Relaxed structures from a DFT study of interstitial H at the P core of the 90° Shockley partial in InP (F-43m)

They can include metastable forms and reference structures, such as a clean host or a free molecule. Learned potentials proposed many of the starting structures, and made any amorphous part.

The defect in the perfect supercell (HIn288P288, charge +1), relaxed in r2SCAN:
577
Lattice="21.7031 -20.4618 0 21.7031 20.4618 0 0 0 16.707" pbc="T T T"
P 21.701 -17.903 0
In 24.113 -17.052 0.001
P 16.879 -14.494 0
P 24.11 -14.494 0.001
In 19.289 -13.64 0
In 26.519 -13.642 0.002
P 12.058 -11.084 0
P 19.289 -11.083 0
P 26.519 -11.085 0.001
In 14.469 -10.231 0
In 21.698 -10.23 0
In 28.925 -10.23 0.005
P 14.468 -7.673 0
P 21.698 -7.673 0
P 28.92 -7.673 0.004
In 9.649 -6.82 0
In 16.878 -6.821 0
In 24.107 -6.819 0
In 31.32 -6.81 0.021
P 9.647 -4.262 0
P 16.879 -4.262 0
P 24.111 -4.262 0
P 31.343 -4.257 0.004
P 38.587 -4.259 0.004
In 4.828 -3.409 0.001
In 12.058 -3.411 0
In 19.29 -3.41 0
In 26.52 -3.408 0.001
In 33.749 -3.388 0.013
P 4.824 -0.852 0.001
P 12.057 -0.852 0
P 19.291 -0.852 0
P 26.525 -0.851 0
P 40.995 -0.851 0.001
P 33.757 -0.839 0.004
In 0.002 0.002 0.001
In 7.235 -0.002 0.001
In 14.468 -0.002 0
In 21.703 -0.002 0
In 28.935 0.003 0
In 36.173 0.001 -0.001
P 7.232 2.557 0.001
P 14.468 2.559 0
P 21.705 2.557 0.001
P 28.938 2.559 0
P 36.172 2.556 -0.001
In 9.642 3.405 0.002
In 16.881 3.402 0.001
In 24.117 3.41 0
In 31.349 3.411 -0.001
In 38.583 3.412 0.001
P 9.64 5.965 0.003
P 16.888 5.966 0.01
P 24.118 5.968 0.001
P 31.35 5.968 -0.001
In 12.05 6.807 0.008
In 19.304 6.815 0.003
In 26.53 6.821 0
In 33.761 6.821 0
P 12.047 9.369 0.014
P 19.3 9.373 0.008
P 26.53 9.378 0.001
In 14.444 10.231 0.036
In 21.716 10.231 0.003
In 28.942 10.232 0
P 14.48 12.782 0.036
P 21.717 12.788 0.009
P 28.941 12.79 0.001
In 24.129 13.644 0.004
In 16.89 13.654 0.013
P 24.119 16.201 0.002
In 19.3 17.056 0.002
In 20.496 -17.05 2.089
P 20.495 -14.494 2.089
P 27.727 -14.495 2.089
In 15.674 -13.64 2.089
In 22.905 -13.641 2.089
P 15.673 -11.083 2.089
P 22.904 -11.084 2.089
P 30.135 -11.085 2.09
In 10.854 -10.231 2.089
In 18.084 -10.23 2.089
In 25.312 -10.23 2.089
In 32.54 -10.228 2.101
P 10.854 -7.673 2.088
P 18.083 -7.672 2.088
P 25.311 -7.673 2.09
P 32.548 -7.671 2.092
In 13.264 -6.821 2.088
In 20.493 -6.82 2.088
In 27.717 -6.817 2.093
In 34.954 -6.809 2.11
P 6.031 -4.262 2.089
P 13.263 -4.263 2.088
P 20.495 -4.262 2.088
P 27.726 -4.261 2.09
P 34.963 -4.256 2.091
In 8.443 -3.411 2.089
In 15.674 -3.411 2.088
In 22.905 -3.41 2.088
In 30.134 -3.403 2.092
In 37.376 -3.405 2.093
P 1.206 -0.852 2.089
P 8.44 -0.853 2.089
P 15.674 -0.852 2.088
P 22.908 -0.852 2.088
P 37.378 -0.851 2.089
P 30.14 -0.848 2.09
In 3.618 0.001 2.089
In 10.851 -0.003 2.089
In 18.086 -0.003 2.088
In 25.318 0.001 2.088
In 32.549 0.01 2.092
In 39.79 0.003 2.089
P 3.615 2.558 2.089
P 10.85 2.556 2.089
P 18.088 2.557 2.089
P 25.321 2.558 2.088
P 32.553 2.564 2.09
P 39.788 2.558 2.089
In 6.026 3.409 2.089
In 13.261 3.403 2.091
In 20.5 3.406 2.089
In 27.732 3.412 2.088
In 34.967 3.411 2.088
P 13.262 5.964 2.092
P 20.502 5.965 2.091
P 27.734 5.969 2.088
P 34.966 5.968 2.088
In 8.433 6.818 2.091
In 15.672 6.814 2.096
In 22.915 6.819 2.09
In 30.145 6.822 2.088
P 15.681 9.373 2.095
P 22.914 9.377 2.091
P 30.146 9.379 2.088
In 18.092 10.233 2.092
In 25.328 10.231 2.09
P 18.093 12.788 2.093
P 25.328 12.788 2.091
In 20.507 13.646 2.092
In 27.739 13.642 2.09
P 20.501 16.201 2.09
In 22.914 17.054 2.09
P 21.702 -17.904 4.177
In 24.113 -17.051 4.177
P 16.879 -14.493 4.177
P 24.111 -14.494 4.177
In 19.289 -13.64 4.177
In 26.52 -13.642 4.177
P 12.058 -11.084 4.177
P 19.288 -11.083 4.177
P 26.519 -11.084 4.177
In 14.469 -10.23 4.177
In 21.698 -10.23 4.177
In 28.925 -10.229 4.177
P 14.468 -7.673 4.177
P 21.696 -7.673 4.177
P 28.929 -7.672 4.177
In 9.65 -6.821 4.177
In 16.879 -6.82 4.177
In 24.104 -6.819 4.177
In 31.335 -6.814 4.177
P 9.647 -4.263 4.177
P 16.879 -4.262 4.177
P 24.11 -4.262 4.177
P 31.345 -4.259 4.177
P 38.586 -4.261 4.177
In 4.827 -3.41 4.177
In 12.058 -3.412 4.177
In 19.29 -3.41 4.177
In 26.519 -3.407 4.177
In 33.754 -3.401 4.177
P 4.823 -0.852 4.177
P 12.057 -0.853 4.177
P 19.291 -0.852 4.177
P 26.523 -0.85 4.177
P 40.996 -0.851 4.177
P 33.758 -0.847 4.177
In 0.002 0.002 4.177
In 7.234 -0.001 4.177
In 14.468 -0.004 4.177
In 21.703 -0.002 4.177
In 28.933 0.005 4.177
In 36.171 0.004 4.177
P 7.232 2.557 4.177
P 14.469 2.555 4.177
P 21.705 2.556 4.177
P 28.937 2.561 4.177
P 36.172 2.559 4.177
In 9.642 3.406 4.177
In 16.88 3.404 4.177
In 24.117 3.409 4.177
In 31.347 3.417 4.177
In 38.583 3.412 4.177
P 9.642 5.966 4.177
P 16.884 5.964 4.177
P 24.118 5.967 4.177
P 31.349 5.972 4.177
In 12.05 6.816 4.177
In 19.296 6.818 4.177
In 26.531 6.82 4.177
In 33.762 6.821 4.177
P 12.056 9.376 4.177
P 19.296 9.377 4.177
P 26.53 9.378 4.177
In 14.465 10.231 4.177
In 21.71 10.232 4.177
In 28.942 10.231 4.177
P 14.474 12.788 4.177
P 21.709 12.788 4.177
P 28.942 12.788 4.177
In 16.885 13.648 4.177
In 24.122 13.643 4.177
P 24.118 16.2 4.177
In 19.296 17.056 4.177
In 34.954 -6.809 6.244
In 20.496 -17.05 6.265
P 20.495 -14.494 6.265
P 27.727 -14.495 6.265
In 15.674 -13.64 6.266
In 22.905 -13.641 6.265
P 15.673 -11.083 6.266
P 22.904 -11.084 6.265
P 30.135 -11.085 6.264
In 10.854 -10.231 6.266
In 18.084 -10.23 6.266
In 25.312 -10.23 6.265
In 32.54 -10.228 6.253
P 10.854 -7.673 6.266
P 18.083 -7.672 6.266
P 25.311 -7.673 6.264
P 32.548 -7.672 6.262
In 13.264 -6.821 6.266
In 20.493 -6.82 6.266
In 27.717 -6.817 6.261
P 6.031 -4.262 6.265
P 13.263 -4.263 6.266
P 20.495 -4.262 6.266
P 27.726 -4.261 6.264
P 34.963 -4.256 6.263
In 8.443 -3.411 6.265
In 15.674 -3.411 6.266
In 22.905 -3.41 6.266
In 30.134 -3.403 6.262
In 37.376 -3.405 6.262
P 1.206 -0.852 6.266
P 8.44 -0.853 6.265
P 15.674 -0.852 6.266
P 22.908 -0.852 6.266
P 37.378 -0.851 6.265
P 30.14 -0.848 6.265
In 3.618 0.001 6.265
In 10.851 -0.003 6.265
In 18.086 -0.003 6.266
In 25.319 0.001 6.266
In 32.549 0.01 6.262
In 39.79 0.003 6.265
P 3.615 2.558 6.265
P 10.85 2.556 6.265
P 18.088 2.557 6.265
P 25.321 2.558 6.266
P 32.553 2.564 6.265
P 39.788 2.558 6.266
In 6.026 3.409 6.265
In 13.261 3.403 6.263
In 20.5 3.406 6.265
In 27.732 3.412 6.266
In 34.967 3.411 6.266
P 13.262 5.964 6.262
P 20.502 5.965 6.263
P 27.734 5.969 6.266
P 34.966 5.968 6.266
In 8.433 6.818 6.263
In 15.672 6.814 6.258
In 22.915 6.819 6.265
In 30.145 6.822 6.267
P 15.681 9.373 6.259
P 22.914 9.377 6.263
P 30.146 9.379 6.266
In 18.092 10.233 6.262
In 25.328 10.231 6.265
P 18.093 12.788 6.262
P 25.328 12.788 6.263
In 20.507 13.646 6.263
In 27.739 13.642 6.264
P 20.501 16.201 6.264
In 22.914 17.054 6.265
In 28.925 -10.23 8.349
In 31.32 -6.81 8.333
P 38.587 -4.259 8.35
In 33.749 -3.388 8.342
P 16.888 5.966 8.344
In 12.05 6.807 8.346
P 12.047 9.369 8.34
P 19.3 9.373 8.346
In 14.444 10.23 8.318
P 14.48 12.781 8.318
P 21.717 12.788 8.346
In 16.89 13.654 8.341
P 21.701 -17.903 8.354
In 24.113 -17.052 8.354
P 16.879 -14.494 8.354
P 24.11 -14.494 8.354
In 19.289 -13.64 8.354
In 26.519 -13.642 8.352
P 12.058 -11.084 8.354
P 19.289 -11.083 8.354
P 26.518 -11.085 8.353
In 14.469 -10.231 8.354
In 21.698 -10.23 8.354
P 14.468 -7.673 8.354
P 21.698 -7.673 8.354
P 28.92 -7.673 8.35
In 9.649 -6.82 8.354
In 16.878 -6.821 8.354
In 24.107 -6.819 8.354
P 9.647 -4.262 8.354
P 16.879 -4.262 8.354
P 24.111 -4.262 8.354
P 31.343 -4.257 8.35
In 4.828 -3.409 8.353
In 12.058 -3.411 8.354
In 19.29 -3.41 8.354
In 26.52 -3.408 8.353
P 4.824 -0.852 8.353
P 12.057 -0.852 8.354
P 19.291 -0.852 8.354
P 26.525 -0.851 8.354
P 40.995 -0.851 8.354
P 33.757 -0.839 8.35
In 0.002 0.002 8.354
In 7.235 -0.002 8.353
In 14.468 -0.002 8.354
In 21.703 -0.002 8.354
In 28.935 0.003 8.354
In 36.173 0.001 8.355
P 7.232 2.557 8.353
P 14.468 2.559 8.354
P 21.705 2.557 8.353
P 28.938 2.559 8.354
P 36.172 2.556 8.355
In 9.642 3.405 8.352
In 16.881 3.402 8.353
In 24.117 3.41 8.354
In 31.349 3.411 8.355
In 38.583 3.412 8.354
P 9.64 5.965 8.351
P 24.118 5.968 8.353
P 31.35 5.968 8.355
In 19.304 6.815 8.351
In 26.53 6.821 8.354
In 33.761 6.821 8.354
P 26.53 9.378 8.353
In 21.716 10.231 8.351
In 28.942 10.232 8.354
P 28.941 12.79 8.354
In 24.129 13.644 8.351
P 24.119 16.201 8.353
In 19.3 17.056 8.352
In 34.892 -6.817 10.321
In 20.495 -17.051 10.442
P 20.494 -14.495 10.442
P 27.725 -14.495 10.442
In 15.674 -13.641 10.442
In 22.904 -13.641 10.442
P 15.673 -11.084 10.442
P 22.904 -11.084 10.442
P 30.13 -11.088 10.441
In 10.854 -10.231 10.442
In 18.084 -10.231 10.442
In 25.313 -10.231 10.442
In 32.529 -10.231 10.403
P 10.853 -7.673 10.442
P 18.084 -7.673 10.442
P 25.313 -7.673 10.442
P 32.511 -7.68 10.432
In 13.264 -6.82 10.442
In 20.493 -6.82 10.442
In 27.719 -6.817 10.441
P 6.032 -4.261 10.442
P 13.263 -4.262 10.442
P 20.495 -4.262 10.442
P 27.726 -4.261 10.442
P 34.953 -4.262 10.423
In 8.444 -3.41 10.442
In 15.674 -3.411 10.442
In 22.905 -3.41 10.442
In 30.134 -3.405 10.439
In 37.379 -3.42 10.439
P 8.441 -0.851 10.442
P 15.674 -0.851 10.442
P 22.908 -0.852 10.442
P 30.141 -0.851 10.442
P 37.376 -0.863 10.444
P 1.208 -0.85 10.442
In 3.62 0.001 10.442
In 10.852 -0.002 10.442
In 18.086 -0.002 10.443
In 25.319 0.001 10.442
In 32.552 0.001 10.445
In 39.788 0 10.441
P 3.615 2.558 10.442
P 10.851 2.56 10.441
P 18.087 2.559 10.443
P 25.321 2.558 10.442
P 32.555 2.557 10.444
P 39.787 2.556 10.442
In 6.026 3.408 10.441
In 13.262 3.405 10.442
In 20.502 3.405 10.442
In 27.733 3.411 10.442
In 34.966 3.41 10.443
P 13.262 5.973 10.441
P 20.504 5.965 10.441
P 27.734 5.969 10.442
P 34.966 5.966 10.443
In 8.429 6.815 10.435
In 15.683 6.793 10.429
In 22.917 6.819 10.442
In 30.145 6.822 10.442
P 15.7 9.387 10.4
P 22.916 9.377 10.44
P 30.145 9.379 10.442
In 18.134 10.23 10.444
In 25.33 10.233 10.441
P 18.119 12.781 10.413
P 25.327 12.79 10.441
In 27.739 13.643 10.442
In 20.533 13.651 10.434
P 20.505 16.205 10.442
In 22.919 17.057 10.441
P 21.703 -17.9 12.531
In 24.114 -17.049 12.531
P 16.878 -14.496 12.531
P 24.111 -14.492 12.531
In 19.289 -13.642 12.531
In 26.52 -13.641 12.53
P 12.058 -11.084 12.531
P 19.289 -11.084 12.531
P 26.52 -11.084 12.53
In 14.469 -10.231 12.531
In 21.698 -10.231 12.53
In 28.926 -10.229 12.53
P 14.468 -7.673 12.531
P 21.698 -7.673 12.531
P 28.926 -7.673 12.531
In 9.649 -6.82 12.531
In 16.879 -6.82 12.531
In 24.107 -6.82 12.53
In 31.326 -6.808 12.531
H 36.176 -5.995 12.53
P 9.647 -4.262 12.531
P 16.879 -4.262 12.531
P 24.111 -4.262 12.53
P 31.341 -4.259 12.531
P 38.608 -4.263 12.531
In 4.829 -3.408 12.531
In 12.058 -3.41 12.531
In 19.29 -3.411 12.53
In 26.52 -3.408 12.53
In 33.754 -3.419 12.531
P 4.824 -0.851 12.531
P 12.058 -0.851 12.531
P 19.291 -0.852 12.531
P 26.524 -0.851 12.531
P 33.761 -0.862 12.531
P 41 -0.84 12.531
In 0.007 0.007 12.531
In 7.236 -0.001 12.531
In 14.469 -0.002 12.531
In 21.703 -0.002 12.53
In 28.934 0.002 12.531
In 36.171 -0.003 12.531
P 7.232 2.559 12.531
P 14.469 2.56 12.531
P 21.705 2.557 12.531
P 28.938 2.558 12.531
P 36.171 2.553 12.531
In 9.643 3.403 12.53
In 16.881 3.405 12.531
In 24.117 3.409 12.531
In 31.348 3.412 12.531
In 38.582 3.409 12.531
P 9.631 5.967 12.53
P 16.883 5.973 12.531
P 24.118 5.967 12.531
P 31.349 5.969 12.531
In 12.039 6.793 12.53
In 19.305 6.808 12.531
In 26.531 6.821 12.531
In 33.761 6.821 12.531
P 12.007 9.388 12.53
P 19.312 9.369 12.531
P 26.53 9.379 12.531
In 14.468 9.853 12.53
In 21.727 10.233 12.531
In 28.942 10.232 12.531
P 21.714 12.79 12.531
P 28.941 12.79 12.531
P 14.469 13.041 12.531
In 17.026 13.644 12.531
In 24.129 13.646 12.531
P 24.119 16.202 12.531
In 19.31 17.073 12.531
In 20.495 -17.051 14.62
P 20.494 -14.495 14.619
P 27.725 -14.495 14.62
In 15.674 -13.641 14.619
In 22.904 -13.641 14.619
P 15.673 -11.084 14.619
P 22.904 -11.084 14.619
P 30.13 -11.088 14.62
In 10.854 -10.231 14.619
In 18.084 -10.231 14.619
In 25.313 -10.231 14.619
P 10.853 -7.673 14.619
P 18.084 -7.673 14.619
P 25.313 -7.673 14.619
P 32.512 -7.68 14.629
In 13.264 -6.82 14.619
In 20.493 -6.82 14.619
In 27.719 -6.817 14.62
P 6.032 -4.261 14.619
P 13.263 -4.262 14.619
P 20.495 -4.262 14.619
P 27.726 -4.261 14.619
P 34.953 -4.262 14.639
In 8.443 -3.41 14.619
In 15.674 -3.411 14.619
In 22.905 -3.41 14.619
In 30.134 -3.405 14.622
In 37.379 -3.42 14.622
P 8.441 -0.851 14.619
P 15.674 -0.851 14.619
P 22.908 -0.852 14.619
P 30.141 -0.851 14.619
P 37.376 -0.863 14.617
P 1.208 -0.85 14.62
In 3.62 0.001 14.62
In 10.852 -0.001 14.619
In 18.086 -0.002 14.618
In 25.319 0.001 14.619
In 32.552 0.001 14.616
In 39.788 0 14.62
P 3.615 2.558 14.619
P 10.851 2.56 14.62
P 18.087 2.559 14.618
P 25.321 2.558 14.619
P 32.555 2.557 14.617
P 39.787 2.556 14.62
In 6.026 3.408 14.62
In 13.262 3.405 14.619
In 20.502 3.405 14.62
In 27.733 3.411 14.619
In 34.966 3.41 14.618
P 13.262 5.973 14.62
P 20.504 5.965 14.621
P 27.734 5.969 14.619
P 34.966 5.966 14.619
In 8.429 6.816 14.626
In 15.683 6.793 14.632
In 22.917 6.819 14.619
In 30.145 6.822 14.619
P 22.916 9.377 14.622
P 30.145 9.379 14.619
In 18.134 10.23 14.617
In 25.33 10.233 14.62
P 18.119 12.781 14.649
P 25.327 12.79 14.62
In 27.739 13.643 14.619
In 20.533 13.651 14.627
P 20.505 16.205 14.62
In 22.919 17.057 14.62
In 32.529 -10.231 14.658
In 34.892 -6.817 14.74
P 15.7 9.388 14.661
